Relaxed structures: I4/mmm In(001) on Pnma PdSi(101)

5 cells of In(001) on 2 of PdSi(101), with [100] along [010]; the film is strained by +3.1% and +0.6% in the plane and −3.6% along its normal. The learned potential PET-MAD placed the film on the substrate, for up to three pairs of terminations. DFT then relaxed up to 6 Å on each side of the interface, with the rest of the substrate held and the rest of the film rigid, and the same atoms of each slab alone.

The interface (In25Pd24Si24), relaxed in r2SCAN+rVV10:
73
Lattice="3.4112 0 0 0 16.6311 0 0 0 35.84" pbc="T T F"
Pd 2.553 3.896 6.993
Pd 0.845 8.047 7.006
Pd 2.553 12.211 6.993
Pd 0.845 16.362 7.006
Si 2.555 1.481 7.069
Si 2.555 9.797 7.069
Si 2.555 6.274 7.607
Si 2.555 14.589 7.607
Si 0.849 4.335 8.54
Si 0.849 12.65 8.54
Si 0.856 0.78 9.128
Si 0.856 9.095 9.128
Pd 2.563 2.489 9.447
Pd 2.563 10.804 9.447
Pd 0.851 6.646 9.486
Pd 0.851 14.962 9.486
Pd 2.557 0.103 10.991
Pd 0.853 4.231 10.999
Pd 2.557 8.419 10.991
Pd 0.853 12.547 10.999
Si 2.557 5.992 11.241
Si 2.557 14.308 11.241
Si 2.558 2.482 11.825
Si 2.558 10.797 11.825
Si 0.853 0.513 12.698
Si 0.853 8.829 12.698
Si 0.853 5.308 13.297
Si 0.851 13.627 13.274
Pd 2.559 7.077 13.542
Pd 2.554 15.386 13.534
Pd 0.851 2.891 13.571
Pd 0.853 11.206 13.557
Pd 0.844 0.485 15.111
Pd 2.56 4.673 15.098
Pd 0.851 8.804 15.128
Pd 2.561 12.979 15.066
Si 2.552 2.235 15.398
Si 2.56 10.566 15.372
Si 2.558 7.034 15.981
Si 2.551 15.341 15.973
Si 0.859 13.393 16.825
Si 0.855 5.073 16.923
Si 0.845 1.531 17.411
Si 0.865 9.918 17.36
Pd 2.533 3.328 17.615
Pd 2.567 11.627 17.636
Pd 0.846 15.756 17.628
Pd 0.855 7.46 17.673
In 2.576 5.855 19.368
In 2.593 9.091 19.475
In 0.761 13.18 19.533
In 2.592 16.258 19.731
In 0.639 3.018 19.882
In 2.43 11.335 21.565
In 0.983 8.108 21.883
In 1.709 1.353 22.058
In 1.547 4.931 22.056
In 1.478 14.652 22.093
In 3.225 3.104 24.223
In 3.225 6.43 24.223
In 3.225 9.756 24.223
In 3.225 13.082 24.223
In 3.225 16.409 24.223
In 1.52 1.433 26.502
In 1.52 4.759 26.502
In 1.52 8.085 26.502
In 1.52 11.412 26.502
In 1.52 14.738 26.502
In 3.226 3.101 28.805
In 3.226 6.427 28.805
In 3.226 9.753 28.805
In 3.226 13.079 28.805
In 3.226 16.406 28.805

The strained slab of I4/mmm In(001) alone (In25), relaxed in r2SCAN+rVV10:
25
Lattice="3.4112 0 0 0 16.6311 0 0 0 22.4" pbc="T T F"
In 3.262 3.043 6.569
In 3.262 6.369 6.569
In 3.262 9.695 6.569
In 3.262 13.021 6.569
In 3.262 16.348 6.569
In 1.557 1.379 8.931
In 1.557 4.705 8.931
In 1.557 8.031 8.931
In 1.557 11.357 8.931
In 1.557 14.684 8.931
In 3.263 3.042 11.199
In 3.263 6.368 11.199
In 3.263 9.695 11.199
In 3.263 13.021 11.199
In 3.263 16.347 11.199
In 1.558 1.371 13.479
In 1.558 4.697 13.479
In 1.558 8.024 13.479
In 1.558 11.35 13.479
In 1.558 14.676 13.479
In 3.263 3.039 15.781
In 3.263 6.365 15.781
In 3.263 9.692 15.781
In 3.263 13.018 15.781
In 3.263 16.344 15.781
